Relaxed structures from a DFT study of Mo(NH2)(HI)I adsorbed on Mo/N-terminated β-Mo2N(001)

They can include metastable forms and reference structures, such as a clean host or a free molecule. Learned potentials proposed many of the starting structures, and made any amorphous part.

A slab (H3I2Mo73N37), relaxed in rev-vdW-DF2 with the first 72 atoms held:
115
Lattice="12.0037 0 0 -3.0009 9.0027 0 0 0 27.5" pbc="T T F"
Mo 1.511 1.5 6
Mo 7.512 1.5 6
Mo -1.49 4.501 6
Mo 4.511 4.501 6
Mo 1.51 7.502 6
Mo 7.512 7.502 6
N 0.01 0 6.094
N 6.012 0 6.094
N 3.011 3.001 6.094
N 9.013 3.001 6.094
N 0.01 6.002 6.094
N 6.012 6.002 6.094
Mo 4.511 1.5 6.189
Mo 10.513 1.5 6.189
Mo 1.511 4.501 6.189
Mo 7.512 4.501 6.189
Mo -1.49 7.502 6.189
Mo 4.511 7.502 6.189
Mo 3.011 0 7.997
Mo 9.013 0 7.997
Mo 0.01 3.001 7.997
Mo 6.012 3.001 7.997
Mo 3.011 6.002 7.997
Mo 9.013 6.002 7.997
N 1.511 1.5 8.091
N 7.512 1.5 8.091
N -1.49 4.501 8.091
N 4.511 4.501 8.091
N 1.51 7.502 8.091
N 7.512 7.502 8.091
Mo 0.01 0 8.185
Mo 6.012 0 8.185
Mo 3.011 3.001 8.185
Mo 9.013 3.001 8.185
Mo 0.01 6.002 8.185
Mo 6.012 6.002 8.185
Mo 4.511 1.5 9.993
Mo 10.513 1.5 9.993
Mo 1.511 4.501 9.993
Mo 7.512 4.501 9.993
Mo -1.49 7.502 9.993
Mo 4.511 7.502 9.993
N 3.011 0 10.088
N 9.013 0 10.088
N 0.01 3.001 10.088
N 6.012 3.001 10.088
N 3.011 6.002 10.088
N 9.013 6.002 10.088
Mo 1.511 1.5 10.182
Mo 7.512 1.5 10.182
Mo -1.49 4.501 10.182
Mo 4.511 4.501 10.182
Mo 1.51 7.502 10.182
Mo 7.512 7.502 10.182
Mo 0.01 0 11.99
Mo 6.012 0 11.99
Mo 3.011 3.001 11.99
Mo 9.013 3.001 11.99
Mo 0.01 6.002 11.99
Mo 6.012 6.002 11.99
N 4.511 1.5 12.084
N 10.513 1.5 12.084
N 1.511 4.501 12.084
N 7.512 4.501 12.084
N -1.49 7.502 12.084
N 4.511 7.502 12.084
Mo 3.011 0 12.178
Mo 9.013 0 12.178
Mo 0.01 3.001 12.178
Mo 6.012 3.001 12.178
Mo 3.011 6.002 12.178
Mo 9.013 6.002 12.178
N 3.025 2.979 14.05
N 8.992 3.011 14.042
N 3.014 9 14.047
N 0.001 0.01 14.071
Mo -1.478 4.512 14.1
N 0.025 5.992 14.053
N 6.014 6.003 14.05
Mo 1.508 7.485 14.132
Mo 7.507 7.527 14.136
Mo 1.495 1.495 14.162
Mo 7.504 1.508 14.16
Mo 1.513 4.487 14.249
Mo 4.524 4.492 14.156
Mo 7.463 4.46 14.244
Mo -1.476 7.489 14.243
Mo 4.559 1.538 14.254
Mo 10.509 1.515 14.255
Mo 4.512 7.497 14.255
Mo 6.066 0.013 16.043
Mo 9.01 0.001 15.986
Mo 0.011 2.987 15.975
Mo 2.996 3.046 16.038
Mo 5.997 2.992 15.979
Mo 9.009 2.976 16.04
Mo 3.015 5.995 15.986
Mo 5.974 6.01 16.047
Mo 8.978 5.992 16.013
Mo 0.008 9.002 16.029
Mo -2.908 8.94 16.091
N -1.469 4.432 16.197
Mo -0.094 6.108 16.22
N 7.463 7.532 16.249
N 1.517 1.536 16.308
N 7.511 1.519 16.347
N 4.521 4.489 16.344
N 1.601 7.496 16.252
Mo -1.293 7.239 17.905
N -0.059 8.904 18.162
H 2.514 0.745 18.558
H 0.847 8.747 18.617
I 8.672 5.552 18.767
I 0.572 5.849 19.608
H 0.33 6.104 21.272

A slab (H3I2Mo73N37), relaxed in rev-vdW-DF2 with the first 72 atoms held:
115
Lattice="12.0037 0 0 -3.0009 9.0027 0 0 0 27.5" pbc="T T F"
Mo 1.511 1.5 6
Mo 7.512 1.5 6
Mo -1.49 4.501 6
Mo 4.511 4.501 6
Mo 1.51 7.502 6
Mo 7.512 7.502 6
N 0.01 0 6.094
N 6.012 0 6.094
N 3.011 3.001 6.094
N 9.013 3.001 6.094
N 0.01 6.002 6.094
N 6.012 6.002 6.094
Mo 4.511 1.5 6.189
Mo 10.513 1.5 6.189
Mo 1.511 4.501 6.189
Mo 7.512 4.501 6.189
Mo -1.49 7.502 6.189
Mo 4.511 7.502 6.189
Mo 3.011 0 7.997
Mo 9.013 0 7.997
Mo 0.01 3.001 7.997
Mo 6.012 3.001 7.997
Mo 3.011 6.002 7.997
Mo 9.013 6.002 7.997
N 1.511 1.5 8.091
N 7.512 1.5 8.091
N -1.49 4.501 8.091
N 4.511 4.501 8.091
N 1.51 7.502 8.091
N 7.512 7.502 8.091
Mo 0.01 0 8.185
Mo 6.012 0 8.185
Mo 3.011 3.001 8.185
Mo 9.013 3.001 8.185
Mo 0.01 6.002 8.185
Mo 6.012 6.002 8.185
Mo 4.511 1.5 9.993
Mo 10.513 1.5 9.993
Mo 1.511 4.501 9.993
Mo 7.512 4.501 9.993
Mo -1.49 7.502 9.993
Mo 4.511 7.502 9.993
N 3.011 0 10.088
N 9.013 0 10.088
N 0.01 3.001 10.088
N 6.012 3.001 10.088
N 3.011 6.002 10.088
N 9.013 6.002 10.088
Mo 1.511 1.5 10.182
Mo 7.512 1.5 10.182
Mo -1.49 4.501 10.182
Mo 4.511 4.501 10.182
Mo 1.51 7.502 10.182
Mo 7.512 7.502 10.182
Mo 0.01 0 11.99
Mo 6.012 0 11.99
Mo 3.011 3.001 11.99
Mo 9.013 3.001 11.99
Mo 0.01 6.002 11.99
Mo 6.012 6.002 11.99
N 4.511 1.5 12.084
N 10.513 1.5 12.084
N 1.511 4.501 12.084
N 7.512 4.501 12.084
N -1.49 7.502 12.084
N 4.511 7.502 12.084
Mo 3.011 0 12.178
Mo 9.013 0 12.178
Mo 0.01 3.001 12.178
Mo 6.012 3.001 12.178
Mo 3.011 6.002 12.178
Mo 9.013 6.002 12.178
N 0.011 0.001 14.023
N 6.014 0 14.05
N 3.029 2.984 14.05
N 0.023 5.997 14.042
Mo 1.542 7.471 14.017
Mo 1.471 1.524 14.065
N 9.005 3.013 14.066
N 6.014 6.004 14.073
Mo 7.492 1.513 14.172
Mo 4.592 1.571 14.229
Mo -1.495 4.546 14.165
Mo 1.52 4.477 14.248
Mo 4.525 4.491 14.179
Mo -1.543 7.462 14.232
Mo 7.546 7.516 14.188
Mo 10.528 1.523 14.257
Mo 7.486 4.482 14.264
Mo 4.494 7.48 14.27
Mo 0.008 2.999 15.957
Mo 3.05 3.02 16.046
Mo 6.008 2.988 15.996
Mo 2.986 5.994 15.984
Mo 5.994 8.998 15.973
Mo 6.065 0.031 16.051
Mo 9.023 2.968 16.055
Mo -0.077 5.953 16.098
Mo 5.989 6.001 16.067
Mo 9.074 6.075 16.053
N 1.565 7.504 16.101
Mo 9.025 8.923 16.134
N 1.49 1.567 16.188
Mo -0.069 8.914 16.229
N 10.463 4.452 16.318
N 7.456 7.498 16.337
N 7.524 1.516 16.372
N 4.535 4.495 16.363
Mo -1.047 7.844 17.975
N 0.217 0.005 18.264
H 0.34 0.946 18.655
I 0.722 5.794 18.785
H 8.459 8.542 18.772
I 3.365 0.762 19.584
H 3.121 0.532 21.249

A slab (H3I2Mo73N37), relaxed in rev-vdW-DF2 with the first 72 atoms held:
115
Lattice="12.0037 0 0 -3.0009 9.0027 0 0 0 27.5" pbc="T T F"
Mo 1.511 1.5 6
Mo 7.512 1.5 6
Mo -1.49 4.501 6
Mo 4.511 4.501 6
Mo 1.51 7.502 6
Mo 7.512 7.502 6
N 0.01 0 6.094
N 6.012 0 6.094
N 3.011 3.001 6.094
N 9.013 3.001 6.094
N 0.01 6.002 6.094
N 6.012 6.002 6.094
Mo 4.511 1.5 6.189
Mo 10.513 1.5 6.189
Mo 1.511 4.501 6.189
Mo 7.512 4.501 6.189
Mo -1.49 7.502 6.189
Mo 4.511 7.502 6.189
Mo 3.011 0 7.997
Mo 9.013 0 7.997
Mo 0.01 3.001 7.997
Mo 6.012 3.001 7.997
Mo 3.011 6.002 7.997
Mo 9.013 6.002 7.997
N 1.511 1.5 8.091
N 7.512 1.5 8.091
N -1.49 4.501 8.091
N 4.511 4.501 8.091
N 1.51 7.502 8.091
N 7.512 7.502 8.091
Mo 0.01 0 8.185
Mo 6.012 0 8.185
Mo 3.011 3.001 8.185
Mo 9.013 3.001 8.185
Mo 0.01 6.002 8.185
Mo 6.012 6.002 8.185
Mo 4.511 1.5 9.993
Mo 10.513 1.5 9.993
Mo 1.511 4.501 9.993
Mo 7.512 4.501 9.993
Mo -1.49 7.502 9.993
Mo 4.511 7.502 9.993
N 3.011 0 10.088
N 9.013 0 10.088
N 0.01 3.001 10.088
N 6.012 3.001 10.088
N 3.011 6.002 10.088
N 9.013 6.002 10.088
Mo 1.511 1.5 10.182
Mo 7.512 1.5 10.182
Mo -1.49 4.501 10.182
Mo 4.511 4.501 10.182
Mo 1.51 7.502 10.182
Mo 7.512 7.502 10.182
Mo 0.01 0 11.99
Mo 6.012 0 11.99
Mo 3.011 3.001 11.99
Mo 9.013 3.001 11.99
Mo 0.01 6.002 11.99
Mo 6.012 6.002 11.99
N 4.511 1.5 12.084
N 10.513 1.5 12.084
N 1.511 4.501 12.084
N 7.512 4.501 12.084
N -1.49 7.502 12.084
N 4.511 7.502 12.084
Mo 3.011 0 12.178
Mo 9.013 0 12.178
Mo 0.01 3.001 12.178
Mo 6.012 3.001 12.178
Mo 3.011 6.002 12.178
Mo 9.013 6.002 12.178
N 3.032 2.975 14.047
N 8.999 3.021 14.043
N 0.031 5.998 14.034
N 0.006 0.002 14.052
Mo 1.498 1.494 14.129
N 6.008 6.007 14.06
Mo 7.478 7.556 14.125
N 3.011 8.996 14.055
Mo 7.508 1.51 14.162
Mo 10.503 1.511 14.225
Mo 7.462 4.438 14.239
Mo -1.473 4.518 14.15
Mo 1.53 4.469 14.246
Mo 4.518 4.492 14.162
Mo -1.48 7.486 14.247
Mo 1.508 7.475 14.161
Mo 4.558 1.528 14.258
Mo 4.504 7.493 14.259
Mo 9.03 0.031 16.016
Mo -0.021 2.974 16
Mo 3.02 3.039 16.037
Mo 6.008 3.007 15.994
Mo 3.036 6 15.99
Mo 3.028 9 16.046
Mo 9.052 2.927 16.067
Mo 5.985 5.974 16.055
Mo 0.019 6.053 16.143
Mo 8.99 6.051 16.065
Mo 8.997 8.943 16.08
Mo -0.026 8.995 16.072
N 1.515 1.52 16.227
N 7.473 1.517 16.312
N 10.497 4.475 16.261
N 1.606 7.49 16.31
N 7.434 7.48 16.26
N 4.511 4.487 16.362
Mo -1.393 7.116 17.724
I 10.529 1.448 18.236
N -0.359 8.89 18.204
H 2.184 0.739 18.546
H 0.476 8.714 18.776
I -0.405 5.407 19.663
H -1.243 5.594 21.135

A slab (H3I2Mo73N37), relaxed in rev-vdW-DF2 with the first 72 atoms held:
115
Lattice="12.0037 0 0 -3.0009 9.0027 0 0 0 27.5" pbc="T T F"
Mo 1.511 1.5 6
Mo 7.512 1.5 6
Mo -1.49 4.501 6
Mo 4.511 4.501 6
Mo 1.51 7.502 6
Mo 7.512 7.502 6
N 0.01 0 6.094
N 6.012 0 6.094
N 3.011 3.001 6.094
N 9.013 3.001 6.094
N 0.01 6.002 6.094
N 6.012 6.002 6.094
Mo 4.511 1.5 6.189
Mo 10.513 1.5 6.189
Mo 1.511 4.501 6.189
Mo 7.512 4.501 6.189
Mo -1.49 7.502 6.189
Mo 4.511 7.502 6.189
Mo 3.011 0 7.997
Mo 9.013 0 7.997
Mo 0.01 3.001 7.997
Mo 6.012 3.001 7.997
Mo 3.011 6.002 7.997
Mo 9.013 6.002 7.997
N 1.511 1.5 8.091
N 7.512 1.5 8.091
N -1.49 4.501 8.091
N 4.511 4.501 8.091
N 1.51 7.502 8.091
N 7.512 7.502 8.091
Mo 0.01 0 8.185
Mo 6.012 0 8.185
Mo 3.011 3.001 8.185
Mo 9.013 3.001 8.185
Mo 0.01 6.002 8.185
Mo 6.012 6.002 8.185
Mo 4.511 1.5 9.993
Mo 10.513 1.5 9.993
Mo 1.511 4.501 9.993
Mo 7.512 4.501 9.993
Mo -1.49 7.502 9.993
Mo 4.511 7.502 9.993
N 3.011 0 10.088
N 9.013 0 10.088
N 0.01 3.001 10.088
N 6.012 3.001 10.088
N 3.011 6.002 10.088
N 9.013 6.002 10.088
Mo 1.511 1.5 10.182
Mo 7.512 1.5 10.182
Mo -1.49 4.501 10.182
Mo 4.511 4.501 10.182
Mo 1.51 7.502 10.182
Mo 7.512 7.502 10.182
Mo 0.01 0 11.99
Mo 6.012 0 11.99
Mo 3.011 3.001 11.99
Mo 9.013 3.001 11.99
Mo 0.01 6.002 11.99
Mo 6.012 6.002 11.99
N 4.511 1.5 12.084
N 10.513 1.5 12.084
N 1.511 4.501 12.084
N 7.512 4.501 12.084
N -1.49 7.502 12.084
N 4.511 7.502 12.084
Mo 3.011 0 12.178
Mo 9.013 0 12.178
Mo 0.01 3.001 12.178
Mo 6.012 3.001 12.178
Mo 3.011 6.002 12.178
Mo 9.013 6.002 12.178
N 3.008 3.006 14.036
N 9.012 2.988 14.017
Mo 4.434 4.572 14.044
N 6.02 6.002 14.044
N 6.009 0.002 14.069
Mo 7.51 1.518 14.148
N 0.002 5.99 14.063
N -2.982 8.995 14.065
Mo 1.525 1.493 14.158
Mo 4.474 1.453 14.248
Mo 10.488 4.473 14.173
Mo 7.561 7.45 14.151
Mo 1.499 7.512 14.163
Mo 10.526 1.519 14.27
Mo 1.521 4.505 14.272
Mo 7.566 4.508 14.253
Mo -1.497 7.478 14.265
Mo 4.486 7.49 14.255
Mo 6.106 8.892 15.945
Mo 3.067 0.049 16.027
Mo 0.004 3 15.982
Mo 5.946 3.124 15.992
Mo 3.029 6.039 15.993
Mo 6.028 6.032 16.04
Mo 9.047 5.986 15.994
Mo 3.007 2.925 16.074
Mo 9.026 3.014 16.141
Mo 0.027 5.978 16.053
Mo 2.989 8.981 16.112
Mo 8.985 8.984 16.055
N 4.444 4.555 16.212
N 7.706 1.25 16.285
N 1.449 1.487 16.284
N -1.464 4.5 16.347
N 1.488 7.472 16.328
N 7.587 7.414 16.378
Mo 6.684 2.105 17.887
N 8.73 2.71 18.26
I 3.938 1.391 18.457
H 9.315 1.948 18.62
H 8.87 3.521 18.871
I 6.045 4.519 19.301
H 5.964 4.469 21.007
